Relaxed point defects in KGe3P3 (Pmc21)

Each is one defect in a periodic cell, named by the atoms that it adds and removes. Nearby atoms may have rearranged, and its site needn't be the most stable one. Unless it was free, the lattice is the bulk crystal's, which may come from another functional.

K in place of one Ge atom (Ge23K9P24, charge -3), relaxed in r2SCAN:
56
Lattice="7.3033 9.19 0 7.3033 -9.19 0 7.3033 0 -10.7284" pbc="T T T"
K 14.517 1.096 -10.624
K 18.351 1.095 -10.628
Ge 12.807 -3.09 -9.825
Ge 16.428 -3.038 -9.759
Ge 16.428 6.014 -9.832
Ge 12.752 6.098 -9.827
P 10.961 -2.752 -8.43
P 14.576 -2.651 -8.377
P 14.595 6.44 -8.427
P 10.981 6.536 -8.38
Ge 14.405 -6.862 -7.845
Ge 11.152 2.328 -7.843
P 9.127 1.024 -7.683
Ge 10.943 -7.033 -7.475
Ge 14.612 2.158 -7.473
Ge 10.991 -4.559 -6.9
Ge 14.68 -4.48 -6.853
Ge 14.57 4.633 -6.898
Ge 10.877 4.71 -6.85
P 5.515 1.603 -6.103
P 12.739 1.603 -6.1
P 16.43 1.599 -6.005
P 9.13 -3.897 -5.557
K 7.332 -1.033 -5.595
K 10.929 -1.038 -5.596
P 12.798 -3.968 -5.459
P 12.762 5.223 -5.46
P 9.125 5.51 -5.542
K 14.579 -1.038 -5.38
K 10.98 8.151 -5.38
K 9.129 2.465 -4.959
Ge 9.128 -5.917 -4.407
Ge 5.508 3.127 -4.334
Ge 12.747 3.128 -4.333
P 7.352 -6.375 -3.033
P 10.905 -6.376 -3.033
P 7.058 2.506 -2.793
P 11.196 2.508 -2.793
Ge 3.648 -2.285 -2.238
Ge 7.313 -2.115 -2.202
Ge 10.945 -2.112 -2.203
Ge 7.304 6.905 -2.237
Ge 7.272 4.437 -1.561
Ge 10.983 4.438 -1.561
Ge 7.298 -4.573 -1.514
Ge 10.954 -4.571 -1.517
P 5.442 -1.529 -0.813
P 9.129 -1.472 -0.751
P 12.813 -1.529 -0.812
P 9.129 7.567 -0.834
K 7.376 -8.096 -0.101
P 5.498 -5.172 -0.087
P 9.128 -5.137 -0.089
K 3.576 1.096 -0.103
P 9.128 3.924 -0.137
P 5.451 4.016 -0.09

K in place of one Ge atom (Ge23K9P24, charge +2, atomic moments summing to 0.5 μB), loosely relaxed in r2SCAN:
56
Lattice="7.3033 9.19 0 7.3033 -9.19 0 7.3033 0 -10.7284" pbc="T T T"
K 11.021 0.967 -10.613
Ge 12.814 -3.309 -9.8
Ge 16.484 -3.208 -9.826
Ge 16.45 5.987 -9.779
Ge 12.786 6.06 -9.793
K 14.109 -7.537 -8.757
P 18.258 -2.527 -8.454
P 14.662 -3.009 -8.393
P 11.014 -2.761 -8.426
P 14.629 6.548 -8.421
Ge 10.815 2.617 -7.665
Ge 14.469 2.341 -7.637
Ge 10.883 -6.993 -7.539
Ge 10.997 -4.559 -6.936
Ge 14.614 4.761 -6.899
Ge 10.986 4.969 -6.835
Ge 14.882 -4.611 -6.691
P 8.701 2.321 -6.414
P 16.283 1.599 -6.21
P 12.576 1.728 -6.227
P 12.479 -7.746 -5.965
K 14.421 -1.029 -5.552
P 12.869 -4.075 -5.524
P 9.202 -3.89 -5.534
P 12.831 5.435 -5.464
K 10.863 -0.973 -5.393
K 7.3 -0.93 -5.31
P 9.215 5.533 -5.313
K 10.749 8.261 -5.059
Ge 9.143 -5.982 -4.532
Ge 12.715 3.298 -4.54
Ge 5.461 3.101 -4.388
Ge 9.12 3.37 -4.367
P 7.267 -6.328 -3.236
P 10.955 2.705 -3.106
P 10.902 -6.513 -3.048
P 7.321 2.715 -3.025
Ge 10.963 -2.256 -2.213
Ge 7.309 -2.216 -2.193
Ge 7.34 6.879 -2.217
Ge 3.731 -2.31 -2.124
Ge 7.315 -4.654 -1.587
Ge 10.96 -4.702 -1.526
Ge 10.938 4.443 -1.497
Ge 7.286 4.482 -1.462
K 7.452 -8.349 -1.091
P 1.88 -1.676 -0.77
P 9.135 -1.63 -0.783
P 12.803 -1.614 -0.807
P 5.533 -1.665 -0.692
P 5.514 -5.369 -0.187
P 9.119 -5.31 -0.159
P 5.454 3.924 -0.064
P 9.118 3.875 -0.067
K 7.312 1.016 -0.046
K 10.882 0.973 -0.047

K in place of one Ge atom (Ge23K9P24, charge -2, atomic moments summing to 0.5 μB), relaxed in r2SCAN:
56
Lattice="7.3033 9.19 0 7.3033 -9.19 0 7.3033 0 -10.7284" pbc="T T T"
K 14.561 1.038 -10.626
K 18.305 1.037 -10.623
Ge 12.809 -3.093 -9.832
Ge 16.429 -3.064 -9.798
Ge 16.429 6.007 -9.84
Ge 12.749 6.097 -9.831
P 10.963 -2.736 -8.44
P 14.591 -2.627 -8.408
P 14.595 6.456 -8.438
P 10.965 6.564 -8.409
Ge 14.48 -6.786 -7.777
Ge 11.077 2.408 -7.769
Ge 10.94 -7.004 -7.527
Ge 14.62 2.185 -7.525
P 9.129 1.128 -7.383
Ge 10.992 -4.542 -6.918
Ge 14.568 4.648 -6.918
Ge 14.691 -4.408 -6.846
Ge 10.867 4.787 -6.844
P 5.532 1.605 -6.171
P 12.724 1.605 -6.17
P 16.433 1.615 -6.055
P 9.128 -3.893 -5.577
P 12.803 -3.964 -5.466
K 7.305 -1.076 -5.535
K 10.95 -1.078 -5.535
P 12.758 5.226 -5.467
P 9.126 5.516 -5.506
K 14.583 -1.005 -5.369
K 10.977 8.182 -5.371
K 9.13 2.545 -4.727
Ge 9.129 -5.914 -4.438
Ge 5.521 3.122 -4.368
Ge 12.735 3.122 -4.368
P 7.341 -6.4 -3.089
P 10.915 -6.402 -3.087
P 6.959 2.458 -2.73
P 11.299 2.454 -2.728
Ge 3.645 -2.31 -2.241
Ge 10.958 -2.151 -2.217
Ge 7.298 -2.15 -2.217
Ge 7.307 6.883 -2.241
Ge 7.28 -4.607 -1.539
Ge 10.972 -4.608 -1.54
Ge 7.263 4.416 -1.541
Ge 10.989 4.413 -1.543
P 5.44 -1.544 -0.827
P 9.128 -1.511 -0.792
P 12.815 -1.545 -0.826
P 9.128 7.563 -0.837
K 7.305 -8.077 -0.19
K 3.646 1.112 -0.187
P 5.5 -5.188 -0.069
P 9.126 -5.173 -0.129
P 9.126 3.903 -0.127
P 5.447 4.002 -0.069

K in place of one P atom (Ge24K9P23, charge +2), loosely relaxed in r2SCAN:
56
Lattice="7.3033 9.19 0 7.3033 -9.19 0 7.3033 0 -10.7284" pbc="T T T"
K 11.051 1.11 -10.484
Ge 12.878 5.873 -9.99
Ge 16.514 -3.166 -9.93
Ge 12.855 -3.08 -9.873
Ge 16.462 6.045 -9.913
K 14.904 0.298 -9.803
P 11.057 6.33 -8.551
P 10.978 -2.663 -8.515
P 14.699 -2.691 -8.495
P 14.614 6.419 -8.542
Ge 10.886 -6.888 -7.579
Ge 7.391 2.261 -7.524
Ge 14.415 2.32 -7.527
Ge 10.734 2.165 -7.283
Ge 14.617 -4.458 -6.951
Ge 10.897 -4.422 -6.97
Ge 10.891 4.657 -6.885
Ge 14.544 4.717 -6.92
P 12.784 -7.616 -6.253
P 16.345 1.602 -6.24
P 12.691 1.611 -6.022
K 7.26 -1.151 -5.75
P 8.909 1.759 -5.75
P 12.756 -3.814 -5.591
P 9.089 -3.91 -5.52
P 12.719 5.316 -5.511
P 9.079 5.425 -5.538
K 10.886 8.152 -5.471
K 10.827 -0.969 -5.416
K 14.539 -0.971 -5.366
Ge 12.428 -5.936 -4.796
Ge 9.017 -6.034 -4.531
Ge 12.707 3.254 -4.425
Ge 8.912 3.542 -4.147
P 10.919 -6.49 -3.17
P 7.243 -6.447 -3.065
P 10.875 2.867 -3.035
K 6.882 1.08 -2.701
Ge 7.374 -2.211 -2.298
Ge 11.077 -2.193 -2.327
Ge 7.413 7.129 -2.263
Ge 3.719 -2.124 -2.238
Ge 7.563 4.614 -1.863
Ge 11.038 -4.64 -1.702
Ge 7.366 -4.628 -1.596
Ge 11.048 4.635 -1.526
P 9.242 -1.582 -0.922
P 12.857 -1.618 -0.833
P 1.905 -1.491 -0.802
P 5.569 -1.494 -0.848
P 5.675 3.834 -0.519
P 9.229 -5.244 -0.257
K 11.08 1.115 -0.216
P 9.185 3.956 -0.234
P 5.57 -5.178 -0.146
K 7.369 -8.115 -0.001

K in place of one P atom (Ge24K9P23, charge +4), loosely relaxed in r2SCAN:
56
Lattice="7.3033 9.19 0 7.3033 -9.19 0 7.3033 0 -10.7284" pbc="T T T"
P 16.43 3.967 -10.707
K 14.598 1.053 -10.517
K 18.262 1.051 -10.515
Ge 16.429 -3.187 -9.802
Ge 12.792 -3.075 -9.79
Ge 12.764 6.114 -9.791
Ge 9.125 -3.113 -9.705
P 14.633 -2.785 -8.373
P 10.976 -2.601 -8.356
P 10.923 6.4 -8.373
P 14.579 6.589 -8.355
K 9.126 0.319 -8.287
Ge 13.467 -7.019 -8.092
Ge 12.091 2.164 -8.085
Ge 11.039 -6.644 -7.366
Ge 14.523 2.544 -7.367
Ge 14.299 -4.788 -7.218
Ge 11.256 4.397 -7.217
Ge 10.981 -4.267 -6.727
Ge 14.576 4.921 -6.728
P 9.125 3.485 -6.471
P 16.433 1.674 -6.298
P 5.372 1.562 -5.92
P 12.889 1.561 -5.916
P 12.961 -3.884 -5.47
P 12.596 5.304 -5.471
K 14.726 -1.1 -5.406
K 10.843 8.094 -5.405
P 9.126 -3.756 -5.338
K 7.154 -0.988 -5.095
K 11.112 -0.992 -5.095
Ge 9.127 -5.924 -4.491
Ge 12.804 -5.915 -4.381
Ge 12.75 3.275 -4.379
Ge 9.125 3.341 -4.226
P 7.307 -6.347 -3.091
P 10.945 -6.35 -3.092
P 7.312 2.815 -2.977
P 10.938 2.816 -2.976
Ge 7.33 -2.168 -2.115
Ge 10.919 -2.168 -2.115
Ge 3.617 -2.149 -2.132
Ge 7.332 7.035 -2.132
Ge 7.321 -4.596 -1.496
Ge 10.929 -4.597 -1.499
Ge 7.336 4.619 -1.4
Ge 10.915 4.622 -1.401
P 5.483 -1.525 -0.759
P 12.769 -1.526 -0.761
P 1.822 -1.519 -0.659
P 9.125 -1.539 -0.68
K 7.191 -8.085 -0.518
K 3.76 1.105 -0.518
P 9.126 -5.276 -0.102
P 5.477 -5.195 -0.093
P 5.468 3.994 -0.093

K in place of one P atom (Ge24K9P23, charge -2), relaxed in r2SCAN:
56
Lattice="7.3033 9.19 0 7.3033 -9.19 0 7.3033 0 -10.7284" pbc="T T T"
K 14.613 0.984 -10.335
Ge 12.766 6.006 -9.927
Ge 16.445 6.007 -9.927
Ge 12.781 -3.037 -9.844
Ge 16.431 -3.037 -9.844
P 10.926 -2.672 -8.473
P 14.605 6.377 -8.534
P 10.982 6.516 -8.473
P 14.606 -2.652 -8.437
Ge 10.992 -7.094 -7.527
Ge 7.304 2.149 -7.478
Ge 10.917 2.095 -7.524
Ge 14.609 2.154 -7.455
Ge 10.963 -4.559 -7.03
Ge 14.607 -4.518 -6.961
Ge 10.942 4.63 -7.029
Ge 14.607 4.617 -6.965
P 12.77 1.558 -6.07
P 16.446 1.557 -6.069
P 5.484 1.681 -5.982
P 9.122 1.679 -5.98
K 7.309 -1.142 -5.876
P 9.142 -3.951 -5.595
P 12.733 -3.873 -5.645
P 12.766 5.239 -5.598
P 9.175 5.315 -5.641
K 10.937 -1.08 -5.442
K 14.606 -1.11 -5.383
K 10.976 8.108 -5.447
Ge 9.151 -5.989 -4.44
Ge 12.757 3.202 -4.441
Ge 5.688 3.412 -4.284
Ge 8.918 3.408 -4.281
P 7.303 -6.377 -3.07
P 10.968 -6.407 -3.089
K 7.297 1.011 -3.1
P 10.943 2.784 -3.087
Ge 3.63 -2.218 -2.255
Ge 7.303 -2.17 -2.263
Ge 10.977 -2.221 -2.255
Ge 7.301 6.727 -2.308
Ge 7.303 4.109 -1.772
Ge 7.305 -4.583 -1.557
Ge 10.96 -4.662 -1.537
Ge 10.949 4.531 -1.536
P 12.85 -1.614 -0.9
P 5.464 -1.484 -0.857
P 9.143 -1.486 -0.858
P 9.059 7.576 -0.901
P 5.508 -5.145 -0.134
P 9.1 -5.146 -0.131
K 3.562 1.127 -0.102
K 11.045 1.13 -0.105
P 5.448 3.907 -0.138
P 9.159 3.908 -0.138
K 7.303 -8.1 -0.037

K in place of one P atom (Ge24K9P23, charge +1, atomic moments summing to 0.6 μB), loosely relaxed in r2SCAN:
56
Lattice="7.3033 9.19 0 7.3033 -9.19 0 7.3033 0 -10.7284" pbc="T T T"
K 14.678 -8.094 -10.701
K 11.072 1.146 -10.512
Ge 12.882 5.88 -10.003
Ge 16.513 -3.165 -9.927
Ge 12.86 -3.068 -9.865
Ge 16.474 6.077 -9.916
K 14.964 0.262 -9.744
P 11.06 6.324 -8.551
P 10.981 -2.659 -8.511
P 14.706 -2.707 -8.483
P 14.611 6.422 -8.55
Ge 10.848 -6.948 -7.676
Ge 7.321 2.215 -7.48
Ge 14.375 2.32 -7.528
Ge 10.697 2.161 -7.258
Ge 10.897 -4.491 -7.032
Ge 14.584 -4.486 -6.948
Ge 10.873 4.654 -6.877
Ge 14.535 4.716 -6.928
P 16.307 1.608 -6.268
P 12.674 -7.581 -6.237
P 12.661 1.612 -6.01
K 7.207 -1.114 -5.778
P 8.876 1.754 -5.716
P 9.096 -3.927 -5.567
P 12.701 -3.864 -5.637
P 12.709 5.317 -5.514
P 9.053 5.422 -5.54
K 10.847 8.177 -5.468
K 10.799 -1.011 -5.437
K 14.49 -1.004 -5.403
Ge 12.716 -5.947 -4.596
Ge 9.073 -6.035 -4.543
Ge 12.724 3.258 -4.417
Ge 8.895 3.552 -4.12
P 10.93 -6.483 -3.172
P 7.275 -6.439 -3.084
P 10.887 2.887 -3.031
K 6.929 1.079 -2.638
Ge 7.384 -2.209 -2.303
Ge 11.082 -2.202 -2.334
Ge 7.411 7.142 -2.277
Ge 3.724 -2.109 -2.236
Ge 7.591 4.623 -1.879
Ge 11.034 -4.654 -1.714
Ge 7.379 -4.628 -1.606
Ge 11.064 4.648 -1.522
P 9.252 -1.583 -0.926
P 12.857 -1.606 -0.841
P 1.901 -1.468 -0.811
P 5.582 -1.487 -0.845
P 5.694 3.851 -0.54
P 9.23 -5.235 -0.252
K 11.083 1.132 -0.23
P 9.199 3.99 -0.227
P 5.585 -5.165 -0.146

K in place of one P atom (Ge24K9P23, charge +3, atomic moments summing to 0.5 μB), relaxed in r2SCAN:
56
Lattice="7.3033 9.19 0 7.3033 -9.19 0 7.3033 0 -10.7284" pbc="T T T"
K 14.589 1.086 -10.574
K 18.271 1.084 -10.576
Ge 16.428 -3.174 -9.795
Ge 12.797 -3.074 -9.783
Ge 12.758 6.115 -9.781
Ge 9.125 -3.132 -9.718
P 14.633 -2.792 -8.364
P 10.971 -2.614 -8.36
P 10.921 6.397 -8.365
P 14.583 6.576 -8.357
K 9.127 0.289 -8.266
Ge 13.488 -7.028 -8.078
Ge 12.07 2.162 -8.076
Ge 11.034 -6.671 -7.379
Ge 14.524 2.516 -7.376
Ge 14.363 -4.81 -7.214
Ge 11.192 4.379 -7.213
Ge 10.991 -4.291 -6.741
Ge 14.565 4.897 -6.74
P 9.125 3.413 -6.456
P 16.432 1.661 -6.286
P 5.361 1.563 -5.915
P 12.892 1.562 -5.912
P 12.97 -3.906 -5.487
P 12.587 5.284 -5.487
P 9.127 -3.768 -5.359
K 14.726 -1.126 -5.398
K 10.843 8.064 -5.399
K 7.155 -0.981 -5.089
K 11.106 -0.987 -5.092
Ge 9.128 -5.927 -4.488
Ge 12.839 -5.92 -4.356
Ge 12.717 3.271 -4.356
Ge 9.129 3.841 -4.154
P 7.301 -6.341 -3.092
P 10.953 -6.342 -3.091
P 7.367 2.809 -3.002
P 10.888 2.807 -3
Ge 3.621 -2.188 -2.126
Ge 7.329 -2.165 -2.11
Ge 10.923 -2.163 -2.111
Ge 7.327 7.002 -2.125
Ge 7.318 -4.595 -1.491
Ge 10.933 -4.594 -1.494
Ge 7.306 4.572 -1.423
Ge 10.947 4.573 -1.424
P 5.481 -1.526 -0.752
P 12.77 -1.526 -0.751
P 1.822 -1.533 -0.666
P 9.126 -1.532 -0.677
K 7.198 -8.085 -0.518
K 3.753 1.102 -0.518
P 9.127 -5.263 -0.101
P 5.492 -5.192 -0.073
P 5.456 4 -0.075
P 9.127 3.963 -0.004

K in place of one P atom (Ge24K9P23, charge -1, atomic moments summing to 0.6 μB), relaxed in r2SCAN:
56
Lattice="7.3033 9.19 0 7.3033 -9.19 0 7.3033 0 -10.7284" pbc="T T T"
K 14.611 -8.124 -10.69
K 14.608 0.764 -10.225
Ge 12.795 5.933 -9.972
Ge 16.419 5.932 -9.974
Ge 12.783 -3.077 -9.852
Ge 16.431 -3.074 -9.851
P 14.608 6.351 -8.569
P 10.898 -2.744 -8.514
P 11.013 6.447 -8.513
P 14.606 -2.664 -8.443
Ge 11.037 -7.071 -7.471
Ge 10.871 2.119 -7.469
Ge 14.606 2.193 -7.485
Ge 7.303 2.181 -7.408
Ge 10.971 -4.557 -6.993
Ge 10.938 4.634 -6.992
Ge 14.608 4.632 -6.963
Ge 14.604 -4.494 -6.919
P 12.773 1.571 -6.092
P 16.44 1.569 -6.094
K 7.305 -1.127 -5.907
P 5.512 1.722 -5.894
P 9.092 1.721 -5.892
P 9.138 -3.941 -5.585
P 12.732 -3.828 -5.609
P 12.773 5.25 -5.586
P 9.175 5.361 -5.61
K 14.605 -1.057 -5.434
K 10.922 -1.05 -5.442
K 10.989 8.14 -5.446
Ge 9.127 -5.994 -4.458
Ge 12.782 3.199 -4.457
Ge 12.901 -5.721 -4.213
Ge 9.005 3.468 -4.211
P 7.303 -6.412 -3.073
P 10.928 -6.413 -3.088
P 10.98 2.777 -3.088
K 7.297 1.016 -3.047
Ge 3.639 -2.227 -2.269
Ge 7.303 -2.204 -2.276
Ge 10.97 -2.227 -2.269
Ge 7.302 6.917 -2.333
Ge 7.304 4.325 -1.981
Ge 10.934 -4.663 -1.551
Ge 7.305 -4.619 -1.562
Ge 10.976 4.527 -1.551
P 12.821 -1.612 -0.879
P 5.465 -1.521 -0.866
P 9.143 -1.522 -0.867
P 9.09 7.575 -0.881
P 5.514 3.865 -0.296
P 9.093 3.863 -0.296
P 5.508 -5.18 -0.133
P 9.101 -5.178 -0.13
K 3.582 1.117 -0.062
K 11.025 1.117 -0.062

Ge in place of one K atom (Ge25K7P24, charge +1), relaxed in r2SCAN:
56
Lattice="7.3033 9.19 0 7.3033 -9.19 0 7.3033 0 -10.7284" pbc="T T T"
Ge 14.609 2.239 -10.136
Ge 12.785 -3.243 -9.871
Ge 16.433 -3.243 -9.872
Ge 9.118 -3.082 -9.795
Ge 12.797 6.107 -9.797
P 14.609 -2.788 -8.481
P 10.985 -2.719 -8.454
P 10.931 6.471 -8.455
P 14.608 6.598 -8.398
Ge 10.994 -6.939 -7.67
Ge 10.919 2.251 -7.671
Ge 7.307 2.16 -7.617
Ge 14.609 2.5 -7.52
Ge 14.609 -4.585 -6.963
Ge 10.961 -4.52 -6.938
Ge 10.955 4.67 -6.939
Ge 14.609 4.854 -6.824
P 12.786 1.612 -6.298
P 16.431 1.612 -6.297
P 5.461 1.545 -6.208
P 9.151 1.546 -6.206
K 14.608 -1.084 -5.554
P 12.797 -3.96 -5.544
P 9.179 -3.913 -5.458
P 9.119 5.23 -5.546
P 12.735 5.276 -5.458
K 11.002 -1.056 -5.371
K 10.912 8.132 -5.379
K 7.306 -0.995 -5.304
Ge 9.125 -6.058 -4.499
Ge 12.788 -6.059 -4.513
Ge 9.128 3.132 -4.512
Ge 12.791 3.131 -4.499
P 10.967 -6.581 -3.126
P 10.948 2.61 -3.125
P 14.609 2.619 -3.118
P 7.306 2.715 -3.097
Ge 7.306 -2.374 -2.261
Ge 7.307 7.101 -2.255
Ge 3.649 -2.363 -2.214
Ge 10.965 -2.365 -2.214
Ge 7.304 4.629 -1.712
Ge 7.304 -4.794 -1.553
Ge 10.93 -4.822 -1.543
Ge 10.983 4.369 -1.542
P 5.499 -1.707 -0.859
P 9.114 -1.707 -0.861
P 1.853 -1.578 -0.811
P 12.76 -1.577 -0.812
P 5.477 -5.391 -0.114
P 9.133 -5.39 -0.114
K 3.963 0.964 -0.097
K 10.646 0.965 -0.096
P 5.614 4.006 -0.145
P 8.996 4.007 -0.145
K 7.305 -8.196 -0.011

Ge in place of one K atom (Ge25K7P24, charge -1), loosely relaxed in r2SCAN:
56
Lattice="7.3033 9.19 0 7.3033 -9.19 0 7.3033 0 -10.7284" pbc="T T T"
Ge 14.604 2.326 -9.994
Ge 12.779 -3.203 -9.868
Ge 16.424 -3.209 -9.864
Ge 12.793 6.043 -9.816
Ge 16.414 6.045 -9.814
P 14.6 -2.801 -8.455
P 10.969 -2.746 -8.445
P 10.934 6.44 -8.446
P 14.601 6.508 -8.394
Ge 10.953 -7.006 -7.624
Ge 7.295 2.121 -7.598
Ge 10.937 2.186 -7.617
Ge 14.588 2.348 -7.447
Ge 14.597 -4.613 -6.958
Ge 10.946 -4.558 -6.945
Ge 10.946 4.633 -6.941
Ge 14.598 4.746 -6.83
P 5.451 1.535 -6.172
P 9.137 1.537 -6.166
P 12.76 1.574 -6.17
P 16.425 1.575 -6.184
P 12.781 -3.994 -5.549
P 9.167 -3.931 -5.475
K 14.588 -1.126 -5.477
P 9.107 5.199 -5.548
P 12.726 5.262 -5.475
K 10.97 -1.103 -5.404
K 10.91 8.091 -5.413
K 7.287 -1.046 -5.331
Ge 12.773 -6.069 -4.469
Ge 9.135 -6.04 -4.457
Ge 9.117 3.125 -4.467
Ge 12.756 3.155 -4.453
P 7.295 -6.487 -3.086
P 10.944 -6.488 -3.072
P 7.294 2.684 -3.067
P 10.946 2.715 -3.069
Ge 3.696 -2.223 -2.22
Ge 7.304 -2.246 -2.21
Ge 10.911 -2.249 -2.221
Ge 7.301 6.994 -2.198
Ge 7.299 -4.679 -1.561
Ge 7.305 4.52 -1.574
Ge 10.97 4.528 -1.556
Ge 10.93 -4.686 -1.543
P 1.836 -1.572 -0.785
P 5.506 -1.6 -0.8
P 9.106 -1.612 -0.801
P 12.762 -1.577 -0.79
P 5.457 -5.295 -0.193
P 9.133 -5.305 -0.183
K 7.293 -8.14 -0.063
K 3.969 1.055 -0.113
K 10.627 1.059 -0.134
P 9.024 3.914 -0.053
P 5.59 3.909 -0.049

Ge in place of one K atom (Ge25K7P24, charge -3), loosely relaxed in r2SCAN:
56
Lattice="7.3033 9.19 0 7.3033 -9.19 0 7.3033 0 -10.7284" pbc="T T T"
Ge 12.801 -3.116 -9.879
Ge 16.423 -3.117 -9.88
Ge 9.122 -3.004 -9.865
Ge 12.791 6.184 -9.865
Ge 14.604 0.498 -9.609
P 10.981 -2.717 -8.457
P 14.613 -2.688 -8.463
P 10.935 6.473 -8.454
P 14.608 6.618 -8.451
Ge 14.609 1.829 -7.679
Ge 10.963 -7.049 -7.588
Ge 10.951 2.141 -7.586
Ge 7.307 2.117 -7.534
Ge 14.61 4.573 -7.106
Ge 10.951 -4.566 -6.978
Ge 14.611 -4.598 -7.011
Ge 10.964 4.623 -6.975
P 5.468 1.543 -6.115
P 9.144 1.542 -6.113
P 12.747 1.512 -6.143
P 16.47 1.512 -6.144
K 14.613 -1.075 -5.67
P 9.126 -3.954 -5.597
P 12.798 -3.967 -5.594
P 9.119 5.224 -5.59
P 12.79 5.234 -5.595
K 10.969 -1.123 -5.462
K 10.952 8.068 -5.46
K 7.304 -1.104 -5.431
Ge 9.151 -6.036 -4.507
Ge 12.794 -6.017 -4.461
Ge 9.12 3.173 -4.459
Ge 12.767 3.151 -4.505
P 7.308 -6.462 -3.11
P 10.962 -6.432 -3.059
P 10.954 2.76 -3.058
P 7.304 2.783 -3.033
Ge 7.304 -2.252 -2.273
Ge 3.688 -2.18 -2.263
Ge 10.922 -2.179 -2.267
Ge 7.303 7.097 -2.261
Ge 7.305 -4.677 -1.58
Ge 11.001 -4.607 -1.558
Ge 10.913 4.582 -1.553
Ge 7.303 4.63 -1.55
P 5.511 -1.566 -0.864
P 9.099 -1.569 -0.866
P 1.867 -1.451 -0.859
P 12.741 -1.45 -0.858
P 5.45 -5.236 -0.158
P 9.162 -5.236 -0.162
P 5.508 4.071 -0.113
P 9.099 4.073 -0.111
K 7.308 -8.077 -0.041
K 4.173 1.131 -0.022
K 10.427 1.131 -0.024

Ge in place of one K atom (Ge25K7P24, charge -2, atomic moments summing to 0.4 μB), loosely relaxed in r2SCAN:
56
Lattice="7.3033 9.19 0 7.3033 -9.19 0 7.3033 0 -10.7284" pbc="T T T"
Ge 12.782 -3.152 -9.875
Ge 16.433 -3.149 -9.874
Ge 12.775 6.113 -9.859
Ge 16.441 6.111 -9.859
Ge 14.612 1.216 -9.832
P 14.607 -2.756 -8.461
P 10.974 -2.726 -8.443
P 10.938 6.463 -8.442
P 14.608 6.532 -8.437
Ge 14.608 2.175 -7.657
Ge 10.985 -7.047 -7.617
Ge 7.305 2.127 -7.551
Ge 10.93 2.138 -7.615
Ge 10.964 -4.579 -6.98
Ge 14.608 -4.59 -6.977
Ge 10.949 4.608 -6.982
Ge 14.609 4.65 -7.008
P 12.785 1.515 -6.22
P 16.434 1.515 -6.222
P 5.471 1.531 -6.13
P 9.139 1.531 -6.129
P 9.137 -3.992 -5.575
P 12.788 -3.986 -5.562
P 9.126 5.206 -5.565
P 12.776 5.197 -5.577
K 14.61 -1.119 -5.472
K 7.311 -1.117 -5.414
K 10.968 -1.122 -5.442
K 10.956 8.068 -5.44
Ge 9.139 -6.089 -4.516
Ge 12.799 -6.05 -4.454
Ge 9.114 3.142 -4.455
Ge 12.777 3.102 -4.514
P 7.307 -6.474 -3.111
P 10.95 -6.458 -3.085
P 10.962 2.729 -3.087
P 7.306 2.717 -3.027
Ge 3.683 -2.16 -2.241
Ge 7.305 -2.163 -2.224
Ge 10.927 -2.152 -2.239
Ge 7.308 7 -2.211
Ge 7.304 -4.632 -1.62
Ge 10.989 -4.607 -1.601
Ge 10.925 4.576 -1.598
Ge 7.305 4.538 -1.514
P 1.858 -1.495 -0.831
P 5.495 -1.549 -0.81
P 9.112 -1.546 -0.807
P 12.757 -1.492 -0.832
P 5.464 -5.237 -0.215
P 9.147 -5.232 -0.217
K 7.312 -8.071 -0.073
K 3.976 1.115 -0.076
K 10.635 1.115 -0.079
P 5.482 3.987 -0.108
P 9.126 3.984 -0.108

Ge in place of one P atom (Ge25K8P23, charge +1), relaxed in r2SCAN:
56
Lattice="7.3033 9.19 0 7.3033 -9.19 0 7.3033 0 -10.7284" pbc="T T T"
Ge 16.432 3.718 -10.664
Ge 16.435 -3.17 -9.86
Ge 12.798 -3.174 -9.837
Ge 12.767 6.018 -9.839
Ge 16.431 6.03 -9.804
P 14.626 -2.689 -8.456
P 10.985 -2.609 -8.461
P 10.94 6.499 -8.454
P 14.576 6.583 -8.459
Ge 10.948 -6.764 -7.614
Ge 7.331 2.284 -7.618
Ge 10.932 2.283 -7.617
Ge 14.62 2.425 -7.61
Ge 14.617 -4.476 -6.915
Ge 10.966 -4.367 -6.906
Ge 10.946 4.713 -6.913
Ge 14.597 4.824 -6.905
P 12.765 -7.554 -6.262
P 12.802 1.635 -6.261
P 16.437 1.666 -6.279
P 9.13 1.617 -6.182
P 12.804 -3.88 -5.492
P 9.13 -3.838 -5.494
P 9.129 5.286 -5.485
P 12.76 5.311 -5.491
K 7.29 -0.962 -5.388
K 10.972 -0.964 -5.39
K 14.611 -1.015 -5.348
K 10.954 8.177 -5.343
Ge 9.133 -5.971 -4.519
Ge 12.772 -6.01 -4.511
Ge 9.131 3.166 -4.451
Ge 12.79 3.18 -4.512
P 7.319 -6.482 -3.135
P 10.944 -6.484 -3.133
P 7.273 2.636 -3.117
P 10.988 2.638 -3.114
Ge 7.309 -2.257 -2.254
Ge 10.956 -2.258 -2.257
Ge 7.3 6.734 -2.151
Ge 3.656 -2.455 -2.148
Ge 7.329 -4.689 -1.581
Ge 10.938 -4.689 -1.581
Ge 7.265 4.314 -1.458
Ge 10.995 4.315 -1.454
P 5.47 -1.635 -0.842
P 9.133 -1.604 -0.842
P 12.792 -1.633 -0.844
P 9.13 7.558 -0.826
P 9.134 -5.279 -0.175
K 7.335 -8.179 -0.055
P 5.571 -5.309 -0.121
K 3.627 1.013 -0.058
P 5.391 3.881 -0.118
K 7.238 0.921 -0.007
K 11.027 0.922 -0.011
